Relaxed structures from a DFT study of an O vacancy holding one H in amorphous In-Ga-Zn oxide (In:Ga:Zn = 2:1:3)

They can include metastable forms and reference structures, such as a clean host or a free molecule. Learned potentials proposed many of the starting structures, and made any amorphous part.

A periodic cell (Ga12HIn24O89Zn36, charge +1), relaxed in r2SCAN:
162
Lattice="12.7144 0 0 0 12.7144 0 0 0 12.7144" pbc="T T T"
O 1.754 3.276 0.116
Zn 10.135 11.037 0.093
O 12.098 11.252 0.301
O 9.089 0.037 0.558
Zn 7.702 9.189 0.569
Zn 12.559 9.303 0.645
O 11.841 1.501 0.662
Zn 9.906 1.852 0.917
O 5.8 0.323 1.032
Zn 5.183 11.248 1.003
In 3.473 4.183 1.129
O 2.341 5.985 1.127
Zn 10.087 7.481 1.061
O 1.691 9.396 1.14
Zn 4.519 7.353 1.211
O 9.596 9.444 1.198
Ga 0.117 12.69 1.231
O 1.891 0.509 1.264
O 6.486 7.838 1.299
Zn 0.233 2.977 1.362
O 11.757 4.583 1.372
In 7.131 5.843 1.372
Ga 0.439 5.976 1.488
O 12.038 7.574 1.515
O 7.056 10.652 1.709
O 5.12 5.479 1.919
In 7.546 0.009 2.123
O 9.028 6.069 2.095
O 4.248 10.485 2.558
O 9.789 2.325 2.843
Zn 2.468 1.43 2.955
O 6.918 1.826 3.041
O 3.602 3.278 2.989
In 10.478 4.503 3.033
In 2.544 9.284 2.991
O 12.263 12.431 2.964
O 0.969 2.735 3.124
O 4.344 7.89 3.137
In 6.074 9.231 3.073
In 9.249 10.121 3.342
O 0.573 5.654 3.355
Zn 10.676 0.693 3.47
Zn 12.07 7.885 3.531
O 9.06 12.21 3.541
O 7.966 8.559 3.615
Ga 4.929 6.177 3.67
Zn 5.144 2.281 3.9
O 3.924 0.794 4.013
Ga 8.214 2.63 3.989
In 2.128 4.463 3.974
O 10.781 6.405 4.113
O 1.165 8.275 4.086
O 10.957 9.353 4.233
O 8.707 4.402 4.34
In 8.634 6.704 4.266
O 6.553 6.159 4.476
O 6.205 10.804 4.461
In 4.186 11.563 4.468
O 2.16 10.8 4.571
Zn 12.707 2.497 4.79
O 3.704 5.565 4.849
In 0.341 11.909 4.821
O 11.276 3.7 4.901
O 1.185 1.086 5.337
O 11.191 0.336 5.397
O 6.039 3.043 5.455
In 12.169 5.633 5.528
O 8.655 1.919 5.652
O 1.11 4.267 5.831
O 8.774 10.497 5.795
In 9.138 12.555 5.914
Zn 6.339 4.845 5.989
In 1.492 9.014 5.997
O 9.062 7.489 6.199
In 10.372 9.137 6.231
Ga 6.854 10.722 6.176
In 9.584 3.835 6.333
Zn 3.906 6.837 6.281
O 12.585 10.488 6.291
O 0.133 7.338 6.521
O 3.539 8.684 6.455
O 4.609 11.202 6.496
Zn 6.674 1.708 6.637
O 7.162 12.464 6.848
Ga 1.847 1.55 6.963
Zn 11.519 1.05 7.156
O 7.947 4.926 7.204
O 3.036 2.903 7.32
O 11.016 5.115 7.316
O 5.597 6.336 7.26
O 6.469 9.287 7.322
Ga 2.066 4.429 7.399
In 7.431 7.35 7.433
Ga 4.638 9.508 7.74
O 2.827 6.063 7.759
Ga 4.057 12.316 7.83
O 2.289 0.033 7.926
O 10.436 2.639 7.903
O 9.949 12.695 7.937
O 0.295 1.862 8.005
Ga 12.565 10.338 8.134
O 5.066 1.097 8.167
O 1.25 9.146 8.231
O 10.857 9.565 8.237
O 7.651 2.031 8.522
In 0.682 6.923 8.479
Zn 11.935 3.651 8.628
Zn 9.975 5.896 8.716
Zn 6.666 0.26 8.848
Zn 7.265 3.973 8.782
O 0.849 4.739 8.798
Ga 9.364 1.53 8.863
Zn 4.064 2.552 9.046
O 4.471 10.951 9.004
In 4.456 6.119 9.142
O 8.765 7.487 9.133
O 4.348 8.329 9.31
Zn 1.112 0.685 9.421
O 5.383 4.052 9.36
O 12.408 11.662 9.361
O 11.55 6.867 9.612
Zn 10.431 11.736 9.578
Zn 2.507 9.074 9.742
O 8.701 4.75 9.998
O 2.407 2.366 10.125
H 6.13 6.609 10.069
In 10.42 8.609 10.108
O 1.696 7.372 10.306
O 7.334 12.072 10.31
O 10.042 0.932 10.501
Zn 7.694 10.322 10.605
O 11.998 3.465 10.702
In 1.412 4.126 10.82
Zn 4.026 11.526 10.766
O 3.417 5.169 10.879
In 7.907 6.592 10.88
O 9.665 10.477 10.873
O 2.231 10.552 10.967
Zn 5.279 8.678 11.075
Zn 0.363 11.104 11.196
O 0.651 0.49 11.279
Zn 5.204 4.309 11.299
Zn 12.695 7.369 11.251
O 4.204 0.584 11.396
Zn 11.726 1.622 11.352
O 7.252 8.685 11.39
O 12.088 9.146 11.403
Zn 8.343 0.49 11.518
O 7.097 1.971 11.549
Zn 8.062 3.608 11.548
Zn 2.544 6.587 11.913
O 9.802 6.751 11.948
In 10.955 4.854 12.012
In 2.416 1.382 12.085
O 6.857 5.161 12.146
O 0.264 5.714 12.132
O 4.826 10.348 12.087
O 3.925 7.87 12.248
Ga 5.549 1.438 12.351
O 4.653 3.032 12.626
Zn 2.998 9.654 12.551
O 9.566 3.468 12.68

A periodic cell (Ga12HIn24O89Zn36, charge +1), relaxed in HSE06:
162
Lattice="12.7144 0 0 0 12.7144 0 0 0 12.7144" pbc="T T T"
O 1.764 3.268 0.105
Zn 10.143 11.023 0.071
O 12.102 11.251 0.298
O 9.088 0.03 0.543
Zn 7.685 9.191 0.567
Zn 12.572 9.296 0.643
O 11.855 1.494 0.661
Zn 9.922 1.836 0.93
O 5.837 0.327 1.011
Zn 5.191 11.26 1.003
In 3.47 4.18 1.128
O 2.329 5.958 1.132
Zn 10.093 7.465 1.055
Zn 4.524 7.359 1.222
O 1.695 9.403 1.156
O 9.589 9.436 1.183
Ga 0.117 12.682 1.235
O 1.881 0.518 1.253
O 6.485 7.842 1.311
Zn 0.244 2.972 1.36
O 11.754 4.577 1.401
In 7.125 5.859 1.379
Ga 0.434 5.976 1.502
O 12.036 7.572 1.53
O 7.064 10.653 1.722
O 5.121 5.492 1.918
In 7.56 0.007 2.111
O 9.012 6.065 2.113
O 4.256 10.488 2.551
O 9.822 2.308 2.85
Zn 2.486 1.446 2.934
O 3.609 3.308 2.99
In 2.546 9.312 2.997
O 12.284 12.421 2.971
O 6.947 1.81 3.05
O 0.997 2.759 3.117
In 10.486 4.511 3.058
O 4.351 7.907 3.144
In 6.072 9.242 3.077
In 9.237 10.108 3.296
O 0.579 5.668 3.368
Zn 10.678 0.65 3.489
O 9.059 12.178 3.521
Zn 12.062 7.891 3.55
O 7.96 8.562 3.617
Ga 4.93 6.191 3.664
Zn 5.16 2.286 3.901
O 3.94 0.795 3.983
Ga 8.257 2.607 3.974
In 2.14 4.49 3.97
O 10.774 6.4 4.143
O 1.15 8.332 4.082
O 8.718 4.383 4.335
In 8.625 6.705 4.262
O 10.903 9.34 4.252
O 6.559 6.146 4.454
O 2.192 10.823 4.547
O 6.181 10.792 4.468
In 4.192 11.577 4.459
Zn 0.034 2.534 4.78
O 3.699 5.599 4.837
In 0.375 11.917 4.817
O 11.284 3.703 4.906
O 1.174 1.089 5.343
O 11.18 0.293 5.404
O 6.014 3.044 5.474
In 12.175 5.62 5.538
O 8.671 1.909 5.643
O 1.124 4.256 5.82
O 8.716 10.518 5.822
In 9.127 12.548 5.925
Zn 6.372 4.846 5.971
In 1.499 8.995 6.002
O 9.005 7.488 6.198
In 10.261 9.15 6.212
Ga 6.793 10.754 6.193
In 9.588 3.833 6.329
Zn 3.913 6.834 6.303
O 12.666 10.503 6.272
O 0.249 7.261 6.516
O 3.531 8.684 6.479
O 4.63 11.221 6.493
Zn 6.692 1.72 6.632
O 7.153 12.487 6.848
Ga 1.84 1.553 6.961
Zn 11.507 1.051 7.139
O 7.959 4.902 7.193
O 3.022 2.9 7.325
O 11.009 5.116 7.311
O 5.616 6.347 7.273
Ga 2.067 4.431 7.394
O 6.453 9.309 7.353
In 7.407 7.383 7.457
O 2.859 6.036 7.776
Ga 4.623 9.496 7.765
Ga 4.048 12.311 7.831
O 2.286 0.038 7.912
O 10.437 2.644 7.894
O 9.936 12.707 7.934
O 0.287 1.857 7.995
Ga 12.565 10.333 8.097
O 5.048 1.079 8.205
O 1.227 9.124 8.238
O 10.861 9.553 8.163
O 7.654 2.04 8.518
In 0.693 6.915 8.49
Zn 11.944 3.647 8.626
Zn 9.958 5.896 8.71
Zn 6.674 0.278 8.85
Zn 7.26 3.983 8.78
O 0.858 4.739 8.797
Ga 9.364 1.543 8.852
Zn 4.061 2.559 9.04
O 4.403 10.934 9.001
In 4.467 6.112 9.15
O 8.76 7.508 9.136
O 4.34 8.313 9.327
O 12.398 11.628 9.348
Zn 1.113 0.688 9.405
O 5.378 4.063 9.369
O 11.539 6.892 9.58
Zn 10.439 11.776 9.581
Zn 2.487 9.065 9.748
O 8.685 4.763 9.992
In 10.444 8.641 10.042
O 2.403 2.366 10.13
H 6.14 6.601 10.079
O 1.668 7.366 10.322
O 7.324 12.065 10.308
O 10.033 0.942 10.489
Zn 7.711 10.313 10.577
O 12.011 3.473 10.705
In 1.42 4.121 10.817
O 9.673 10.472 10.834
Zn 4.024 11.523 10.778
O 3.412 5.171 10.882
In 7.933 6.596 10.888
O 2.224 10.542 10.979
Zn 5.273 8.664 11.096
Zn 12.653 7.343 11.241
Zn 0.361 11.099 11.186
O 0.64 0.488 11.254
Zn 5.215 4.33 11.308
O 4.182 0.58 11.44
Zn 11.72 1.631 11.352
O 7.253 8.683 11.387
O 12.056 9.126 11.412
Zn 8.322 0.501 11.511
O 7.082 1.987 11.54
Zn 8.068 3.62 11.566
Zn 2.539 6.583 11.919
In 10.969 4.83 12.042
O 9.808 6.686 11.972
In 2.388 1.374 12.074
O 0.251 5.704 12.147
O 4.824 10.347 12.095
O 6.88 5.182 12.16
O 3.912 7.869 12.265
Ga 5.54 1.454 12.353
O 4.679 3.06 12.644
Zn 2.995 9.654 12.556
O 9.594 3.428 12.652

A periodic cell (Ga12HIn24O89Zn36, net moment 1 μB), relaxed in r2SCAN:
162
Lattice="12.7144 0 0 0 12.7144 0 0 0 12.7144" pbc="T T T"
O 1.743 3.262 0.102
Zn 10.134 11.018 0.122
O 12.099 11.247 0.334
Zn 7.789 9.166 0.482
O 11.785 1.505 0.648
Zn 12.555 9.296 0.663
O 9.073 12.713 0.669
Zn 5.273 11.178 0.861
Zn 9.848 1.848 0.983
O 5.827 0.264 1.067
In 3.472 4.199 1.11
O 2.298 5.953 1.099
Zn 10.09 7.421 1.079
O 1.703 9.298 1.114
Ga 0.066 0.003 1.24
Zn 4.697 7.38 1.197
O 9.649 9.403 1.234
O 1.845 0.53 1.251
Zn 0.169 2.995 1.296
O 11.653 4.556 1.324
Ga 0.377 5.909 1.35
O 6.635 7.816 1.336
In 7.187 5.783 1.386
O 12.044 7.535 1.449
O 7.07 10.592 1.617
O 5.136 5.494 1.894
O 9.049 6.057 2.155
In 7.523 12.602 2.274
O 4.208 10.443 2.373
Zn 2.413 1.577 2.864
O 9.717 2.307 2.889
In 2.603 9.157 2.937
O 3.588 3.393 3.006
In 10.424 4.474 3.042
O 12.214 12.515 2.975
O 6.9 1.757 3.058
O 0.939 2.854 3.066
O 4.474 7.918 3.13
In 6.185 9.248 3.056
O 0.462 5.719 3.255
In 9.487 9.984 3.385
Zn 12.301 7.679 3.466
Zn 10.602 0.722 3.564
O 9.097 12.047 3.639
Ga 4.96 6.167 3.66
O 3.881 0.92 3.838
O 8.03 8.599 3.791
Zn 5.143 2.344 3.907
In 2.068 4.606 3.901
Ga 8.064 2.632 4.122
O 11.309 9.299 4.069
In 4.033 11.676 4.112
O 10.747 6.399 4.174
O 1.395 8.098 4.178
O 6.142 11.017 4.218
O 8.725 4.373 4.394
O 6.585 6.069 4.435
In 8.617 6.691 4.427
O 2.112 10.774 4.428
Zn 0.036 2.487 4.747
O 3.636 5.66 4.767
In 0.323 11.904 4.784
O 11.302 3.651 4.882
O 1.223 1.084 5.28
O 11.223 0.264 5.444
O 6.263 3.019 5.4
O 8.758 1.795 5.648
In 12.089 5.602 5.58
O 1.092 4.358 5.783
In 9.192 12.339 5.944
In 1.622 9.066 5.985
O 9.263 10.247 5.992
Ga 6.24 11.113 6.036
Zn 6.407 4.899 6.087
In 10.977 8.887 6.114
O 4.46 11.645 6.193
In 9.646 3.642 6.318
Zn 3.908 6.82 6.278
O 12.702 10.469 6.315
O 9.257 7.513 6.368
O 3.637 8.73 6.438
O 12.656 7.46 6.495
Zn 6.791 1.66 6.705
O 7.229 12.47 6.663
Ga 1.818 1.563 6.936
O 6.328 9.541 7.032
Zn 11.504 1.018 7.199
O 8.077 4.772 7.204
O 5.418 6.107 7.235
O 2.998 2.945 7.287
O 10.95 5.101 7.305
Ga 2.007 4.465 7.381
In 8.319 9.063 7.535
O 2.673 6.155 7.732
Ga 4.669 9.333 7.848
Ga 4.034 12.379 7.793
O 2.271 0.073 7.932
Zn 9.421 6.161 7.902
O 0.286 1.878 7.964
O 10.431 2.577 7.99
O 9.951 12.631 7.977
O 1.324 9.115 8.218
Ga 12.622 10.308 8.182
O 5.05 1.11 8.294
O 10.957 9.464 8.267
In 0.675 6.947 8.487
O 7.639 2.005 8.555
Zn 11.771 3.806 8.697
Zn 7.269 3.979 8.79
O 0.799 4.723 8.79
O 4.37 10.905 8.836
Ga 9.333 1.44 8.898
Zn 3.98 2.6 9.033
In 4.467 6.031 9.082
O 8.82 7.601 9.132
Zn 1.058 0.726 9.406
O 5.388 3.968 9.397
O 4.38 8.263 9.352
O 12.436 11.661 9.359
Zn 6.432 0.771 9.562
Zn 10.455 11.666 9.601
O 11.675 6.846 9.676
Zn 2.519 9.056 9.787
O 2.357 2.364 10.123
O 8.595 4.677 10.078
H 6.071 6.545 10.152
In 10.5 8.505 10.174
O 1.771 7.359 10.344
Zn 7.791 10.253 10.329
O 7.243 12.021 10.419
O 9.983 0.855 10.552
O 11.931 3.441 10.703
Zn 4.038 11.495 10.659
In 1.355 4.13 10.816
In 7.896 6.556 10.79
O 3.411 5.125 10.853
O 9.708 10.433 10.914
O 2.244 10.566 10.963
Zn 5.361 8.613 11.092
Zn 0.366 11.102 11.216
O 0.609 0.489 11.272
Zn 5.2 4.307 11.319
Zn 0.06 7.355 11.276
O 4.192 0.537 11.399
Zn 11.656 1.6 11.352
O 6.979 1.835 11.403
O 7.307 8.669 11.351
O 12.171 9.153 11.422
Zn 7.956 3.521 11.544
Zn 8.331 0.334 11.636
In 10.828 4.835 11.925
Zn 2.63 6.573 11.922
O 9.768 6.745 11.944
O 4.823 10.318 11.968
In 2.383 1.362 12.061
O 0.21 5.645 12.097
O 6.827 5.121 12.182
O 3.992 7.858 12.282
Ga 5.502 1.387 12.428
Zn 3.021 9.65 12.548
O 4.652 2.998 12.651
O 9.469 3.411 12.67

A periodic cell (Ga12HIn24O89Zn36, net moment 1 μB), relaxed in HSE06:
162
Lattice="12.7144 0 0 0 12.7144 0 0 0 12.7144" pbc="T T T"
O 1.753 3.258 0.098
Zn 10.15 10.996 0.102
O 12.108 11.244 0.338
Zn 7.769 9.178 0.482
O 11.795 1.502 0.654
Zn 12.574 9.287 0.662
O 9.083 12.707 0.651
Zn 5.263 11.199 0.882
O 5.872 0.275 1.031
Zn 9.863 1.84 0.993
In 3.478 4.196 1.11
O 2.308 5.933 1.078
Zn 10.099 7.413 1.075
O 1.711 9.3 1.136
O 1.829 0.542 1.245
Zn 4.697 7.381 1.205
O 9.638 9.399 1.228
Ga 0.062 12.712 1.248
Zn 0.185 2.989 1.305
O 6.631 7.826 1.347
O 11.661 4.55 1.353
In 7.189 5.809 1.382
Ga 0.392 5.91 1.351
O 12.051 7.528 1.452
O 7.061 10.598 1.64
O 5.152 5.505 1.902
O 9.039 6.051 2.167
In 7.552 12.603 2.237
O 4.195 10.467 2.387
Zn 2.428 1.585 2.85
O 9.739 2.296 2.895
In 2.609 9.185 2.95
O 3.593 3.407 3.001
O 12.226 12.503 2.985
O 6.93 1.728 3.059
O 0.963 2.87 3.071
In 10.429 4.476 3.059
O 4.482 7.938 3.131
In 6.19 9.25 3.065
O 0.496 5.735 3.246
In 9.486 9.969 3.369
Zn 12.315 7.672 3.469
Zn 10.599 0.691 3.574
O 9.094 12.018 3.623
Ga 4.975 6.188 3.656
O 3.895 0.91 3.81
O 8.035 8.596 3.781
Zn 5.161 2.328 3.894
In 2.083 4.622 3.902
Ga 8.093 2.616 4.106
O 11.276 9.263 4.075
In 4.037 11.68 4.133
O 10.75 6.377 4.184
O 1.401 8.135 4.18
O 6.101 10.968 4.255
O 8.729 4.359 4.385
O 6.597 6.085 4.435
In 8.624 6.696 4.417
O 2.121 10.794 4.439
Zn 0.067 2.526 4.747
O 3.642 5.684 4.746
In 0.34 11.921 4.791
O 11.304 3.656 4.891
O 1.214 1.091 5.293
O 11.218 0.24 5.447
O 6.272 3.01 5.383
O 8.779 1.788 5.638
In 12.079 5.601 5.601
O 1.094 4.38 5.777
In 9.201 12.313 5.945
In 1.625 9.075 5.984
O 9.264 10.237 6.002
Zn 6.411 4.898 6.069
In 10.967 8.878 6.111
Ga 6.223 11.108 6.059
O 4.459 11.671 6.211
In 9.643 3.644 6.31
Zn 3.898 6.811 6.286
O 0.004 10.473 6.297
O 9.242 7.519 6.361
O 12.652 7.456 6.493
O 3.624 8.725 6.456
O 7.24 12.465 6.63
Zn 6.852 1.66 6.666
Ga 1.808 1.561 6.947
O 6.317 9.548 7.06
Zn 11.487 1.033 7.184
O 8.072 4.756 7.188
O 5.405 6.087 7.233
O 2.974 2.947 7.295
O 10.93 5.102 7.299
Ga 1.986 4.464 7.39
In 8.311 9.064 7.533
O 2.666 6.144 7.74
Ga 4.01 12.366 7.818
O 2.252 0.07 7.931
Zn 9.391 6.159 7.887
Ga 4.659 9.322 7.862
O 0.274 1.875 7.956
O 10.423 2.59 7.983
O 9.942 12.644 7.968
O 1.323 9.117 8.207
O 10.976 9.467 8.232
Ga 12.63 10.314 8.158
O 5.008 1.08 8.358
O 7.635 2 8.532
In 0.687 6.959 8.484
Zn 11.745 3.833 8.713
Zn 7.25 3.977 8.781
O 0.786 4.732 8.796
Ga 9.329 1.451 8.884
O 4.323 10.883 8.85
Zn 3.967 2.601 9.037
In 4.473 6.026 9.075
O 8.836 7.597 9.141
Zn 1.042 0.731 9.399
O 5.371 3.973 9.395
O 4.381 8.248 9.357
O 12.434 11.643 9.354
Zn 6.447 0.766 9.554
O 11.683 6.878 9.645
Zn 10.459 11.692 9.594
Zn 2.515 9.059 9.783
O 2.337 2.368 10.132
O 8.554 4.676 10.066
In 10.52 8.535 10.121
H 6.068 6.53 10.17
O 1.75 7.372 10.35
Zn 7.808 10.245 10.295
O 7.24 12.011 10.42
O 9.974 0.866 10.535
O 11.928 3.456 10.715
Zn 4.034 11.493 10.686
In 1.352 4.129 10.816
O 3.401 5.129 10.833
In 7.92 6.555 10.792
O 9.722 10.435 10.889
O 2.239 10.554 10.979
Zn 5.362 8.613 11.104
Zn 0.364 11.095 11.213
O 0.59 0.49 11.259
Zn 5.208 4.336 11.315
Zn 0.032 7.336 11.263
O 7.312 8.666 11.35
O 4.156 0.538 11.448
Zn 11.643 1.611 11.357
O 6.97 1.846 11.392
O 12.143 9.138 11.435
Zn 8.318 0.342 11.624
Zn 7.962 3.532 11.554
Zn 2.64 6.575 11.903
In 10.844 4.814 11.978
O 9.77 6.681 11.97
O 4.822 10.32 11.99
In 2.347 1.359 12.055
O 0.206 5.635 12.108
O 6.845 5.141 12.194
O 3.992 7.859 12.29
Ga 5.491 1.407 12.418
Zn 3.021 9.643 12.557
O 4.685 3.035 12.662
O 9.488 3.381 12.654

A periodic cell (Ga12HIn24O89Zn36, charge -1), relaxed in r2SCAN:
162
Lattice="12.7144 0 0 0 12.7144 0 0 0 12.7144" pbc="T T T"
O 9.448 3.423 0.039
O 1.738 3.258 0.115
Zn 10.126 11.005 0.123
O 12.104 11.245 0.337
Zn 7.809 9.187 0.415
O 11.773 1.507 0.66
Zn 12.548 9.292 0.663
O 9.057 12.708 0.696
Zn 5.278 11.179 0.802
Zn 9.822 1.825 1.005
O 5.773 0.268 1.111
In 3.477 4.211 1.106
O 2.297 5.96 1.114
Zn 10.078 7.441 1.117
O 1.71 9.268 1.075
Ga 0.061 0.004 1.238
Zn 4.739 7.388 1.166
O 1.841 0.531 1.258
Zn 0.159 2.996 1.305
O 6.666 7.821 1.318
O 9.652 9.414 1.272
O 11.657 4.563 1.352
In 7.207 5.788 1.392
Ga 0.375 5.919 1.364
O 12.043 7.541 1.471
O 7.06 10.593 1.551
O 5.145 5.503 1.893
O 9.048 6.067 2.202
O 4.203 10.444 2.331
In 7.48 12.576 2.309
Zn 2.402 1.598 2.858
O 9.72 2.321 2.912
In 2.607 9.151 2.906
O 3.581 3.409 3.003
In 6.197 9.274 3.01
O 12.209 12.519 2.975
O 6.901 1.769 3.062
O 0.926 2.861 3.077
In 10.408 4.486 3.065
O 4.492 7.935 3.103
O 0.447 5.722 3.276
Zn 12.29 7.686 3.485
In 9.495 10 3.456
Zn 10.599 0.727 3.563
O 9.094 12.072 3.637
Ga 4.963 6.19 3.654
O 3.868 0.947 3.83
O 8.014 8.617 3.783
Zn 5.144 2.353 3.903
In 2.062 4.613 3.907
In 4.017 11.698 4.042
Ga 8.067 2.63 4.137
O 11.324 9.295 4.108
O 6.167 11.115 4.111
O 10.729 6.41 4.215
O 1.402 8.097 4.15
O 8.716 4.373 4.425
O 6.581 6.06 4.441
O 2.106 10.782 4.377
In 8.598 6.727 4.473
O 3.629 5.681 4.748
Zn 0.027 2.483 4.76
In 0.327 11.912 4.78
O 11.303 3.658 4.902
O 1.236 1.088 5.277
O 11.236 0.297 5.447
O 6.252 3.004 5.413
In 12.094 5.606 5.594
O 8.754 1.799 5.671
O 1.098 4.363 5.798
O 9.282 10.279 5.924
Ga 6.233 11.122 5.945
In 1.604 9.062 5.96
In 9.199 12.357 5.953
Zn 6.406 4.884 6.093
O 4.458 11.679 6.12
In 10.941 8.892 6.157
In 9.643 3.644 6.336
Zn 3.892 6.803 6.286
O 0.019 10.494 6.318
O 9.195 7.588 6.408
O 3.599 8.706 6.418
O 12.663 7.468 6.497
O 7.217 12.456 6.64
Zn 6.771 1.645 6.726
O 6.265 9.487 6.803
Ga 1.827 1.552 6.939
Zn 11.51 1.033 7.213
O 8.063 4.755 7.226
O 5.395 6.073 7.23
O 3.002 2.938 7.298
O 10.931 5.123 7.307
Ga 1.995 4.448 7.408
In 8.255 9.219 7.632
Ga 4.056 12.37 7.746
O 2.672 6.136 7.755
Ga 4.7 9.318 7.778
O 2.296 0.067 7.935
Zn 9.387 6.19 7.87
O 0.304 1.866 7.966
O 10.439 2.596 8.021
O 9.963 12.65 7.984
O 1.355 9.118 8.21
Ga 12.671 10.325 8.184
O 5.071 1.092 8.29
O 11.019 9.479 8.273
In 0.698 6.965 8.494
O 7.639 1.972 8.573
Zn 11.718 3.88 8.744
Zn 7.278 3.952 8.822
O 0.785 4.718 8.809
O 4.399 10.892 8.778
Ga 9.344 1.449 8.927
Zn 3.99 2.576 9.041
In 4.485 6.026 9.095
O 8.886 7.482 9.198
O 4.417 8.269 9.31
Zn 1.063 0.721 9.413
O 5.386 3.945 9.41
O 12.452 11.678 9.358
Zn 6.452 0.704 9.568
Zn 10.457 11.638 9.584
O 11.713 6.855 9.684
Zn 2.57 9.056 9.76
O 2.36 2.36 10.131
O 8.589 4.604 10.133
Zn 7.842 10.225 10.053
H 6.066 6.499 10.165
In 10.494 8.507 10.151
O 1.794 7.379 10.357
O 7.171 11.956 10.496
O 9.969 0.849 10.576
Zn 4.064 11.49 10.608
O 11.915 3.445 10.733
In 1.35 4.127 10.831
In 7.923 6.528 10.812
O 3.405 5.114 10.872
O 9.717 10.447 10.924
O 2.251 10.573 10.927
Zn 5.416 8.626 11.058
Zn 0.368 11.092 11.214
O 0.608 0.493 11.284
Zn 5.203 4.296 11.329
Zn 0.071 7.359 11.281
O 7.346 8.666 11.315
O 4.189 0.519 11.4
Zn 11.646 1.589 11.363
O 6.985 1.804 11.436
O 12.165 9.151 11.424
Zn 7.95 3.48 11.598
Zn 8.31 0.25 11.652
Zn 2.639 6.58 11.932
O 4.806 10.308 11.932
In 10.817 4.822 11.978
O 9.768 6.701 12.015
In 2.39 1.36 12.067
O 0.215 5.649 12.115
O 6.819 5.105 12.204
O 4.03 7.847 12.248
Ga 5.498 1.368 12.437
Zn 3.023 9.632 12.506
O 4.632 2.979 12.651

A periodic cell (Ga12HIn24O89Zn36, charge -1), relaxed in HSE06:
162
Lattice="12.7144 0 0 0 12.7144 0 0 0 12.7144" pbc="T T T"
O 9.467 3.386 0.018
O 1.747 3.254 0.109
Zn 10.142 10.979 0.108
O 12.115 11.24 0.34
Zn 7.794 9.189 0.424
O 11.786 1.501 0.664
Zn 12.566 9.281 0.66
O 9.068 12.701 0.675
Zn 5.271 11.196 0.821
Zn 9.841 1.813 1.016
O 5.819 0.28 1.074
In 3.482 4.207 1.109
O 2.305 5.938 1.096
Zn 10.087 7.432 1.121
O 1.719 9.268 1.096
O 1.828 0.545 1.249
Zn 4.737 7.39 1.179
Ga 0.061 12.71 1.244
Zn 0.175 2.987 1.314
O 6.661 7.828 1.333
O 9.643 9.407 1.27
O 11.664 4.553 1.383
In 7.207 5.811 1.394
Ga 0.388 5.918 1.366
O 12.051 7.532 1.473
O 7.054 10.598 1.572
O 5.158 5.514 1.903
O 9.036 6.058 2.219
O 4.188 10.465 2.338
In 7.511 12.58 2.265
Zn 2.417 1.608 2.844
O 9.747 2.308 2.918
In 2.612 9.181 2.917
O 3.584 3.425 3.002
In 6.201 9.278 3.021
O 12.228 12.504 2.982
O 6.934 1.741 3.063
O 0.949 2.878 3.083
In 10.414 4.489 3.087
O 4.5 7.956 3.11
O 0.478 5.737 3.267
Zn 12.306 7.676 3.487
In 9.49 9.988 3.453
Zn 10.603 0.692 3.57
O 9.092 12.048 3.617
Ga 4.977 6.211 3.654
O 3.887 0.937 3.791
O 8.017 8.612 3.775
Zn 5.166 2.338 3.894
In 2.075 4.63 3.909
Ga 8.106 2.606 4.117
O 11.292 9.255 4.111
O 6.13 11.071 4.14
In 4.024 11.703 4.057
O 10.729 6.386 4.228
O 1.409 8.133 4.151
O 8.72 4.353 4.417
O 6.591 6.073 4.443
O 2.119 10.803 4.381
In 8.602 6.732 4.466
O 3.632 5.705 4.73
Zn 0.059 2.523 4.763
In 0.35 11.932 4.787
O 11.304 3.663 4.915
O 1.234 1.098 5.286
O 11.235 0.275 5.446
O 6.252 2.994 5.406
In 12.081 5.605 5.618
O 8.774 1.791 5.663
O 1.098 4.383 5.792
O 9.286 10.274 5.91
In 1.605 9.067 5.959
Ga 6.214 11.12 5.962
In 9.206 12.339 5.95
Zn 6.404 4.879 6.076
In 10.932 8.878 6.148
O 4.456 11.711 6.133
In 9.635 3.649 6.332
Zn 3.88 6.795 6.295
O 0.043 10.502 6.298
O 9.184 7.594 6.4
O 3.584 8.701 6.437
O 12.662 7.463 6.494
O 7.229 12.45 6.609
Zn 6.818 1.642 6.693
O 6.247 9.497 6.825
Ga 1.82 1.549 6.948
Zn 11.492 1.05 7.197
O 8.056 4.745 7.211
O 5.379 6.052 7.23
O 2.977 2.942 7.306
O 10.907 5.127 7.305
Ga 1.974 4.448 7.416
In 8.251 9.24 7.618
O 2.661 6.127 7.764
Ga 4.687 9.311 7.791
Ga 4.039 12.362 7.767
O 2.283 0.065 7.934
Zn 9.352 6.195 7.86
O 0.293 1.857 7.956
O 10.432 2.609 8.013
O 9.955 12.662 7.973
O 1.35 9.119 8.202
O 11.034 9.482 8.231
Ga 12.676 10.331 8.157
O 5.039 1.07 8.338
In 0.712 6.977 8.492
O 7.636 1.97 8.55
Zn 11.687 3.914 8.762
Zn 7.257 3.952 8.813
O 0.772 4.724 8.814
O 4.36 10.878 8.79
Ga 9.34 1.461 8.909
Zn 3.976 2.578 9.042
In 4.491 6.022 9.09
O 8.907 7.469 9.227
O 4.413 8.258 9.314
Zn 1.048 0.719 9.403
O 5.368 3.949 9.408
O 12.45 11.658 9.352
Zn 6.463 0.709 9.562
Zn 10.46 11.669 9.58
O 11.721 6.889 9.65
Zn 2.562 9.056 9.758
Zn 7.849 10.219 10.049
O 2.34 2.365 10.138
O 8.546 4.601 10.121
In 10.51 8.539 10.093
H 6.049 6.482 10.192
O 1.773 7.389 10.365
O 7.18 11.955 10.486
O 9.965 0.86 10.554
Zn 4.057 11.489 10.634
O 11.91 3.46 10.744
In 1.347 4.127 10.83
In 7.95 6.522 10.824
O 3.392 5.117 10.853
O 9.732 10.45 10.903
O 2.247 10.562 10.943
Zn 5.413 8.619 11.07
Zn 0.365 11.08 11.21
O 0.591 0.492 11.27
Zn 5.211 4.329 11.324
Zn 0.041 7.338 11.268
O 7.346 8.653 11.321
O 4.156 0.524 11.44
Zn 11.636 1.6 11.365
O 6.973 1.814 11.422
O 12.138 9.136 11.434
Zn 8.304 0.268 11.638
Zn 7.954 3.491 11.606
Zn 2.649 6.58 11.916
O 4.809 10.31 11.949
In 10.833 4.798 12.033
In 2.354 1.356 12.058
O 0.208 5.638 12.125
O 9.764 6.632 12.054
O 6.837 5.125 12.219
O 4.027 7.85 12.262
Ga 5.486 1.39 12.426
Zn 3.025 9.628 12.515
O 4.666 3.018 12.661
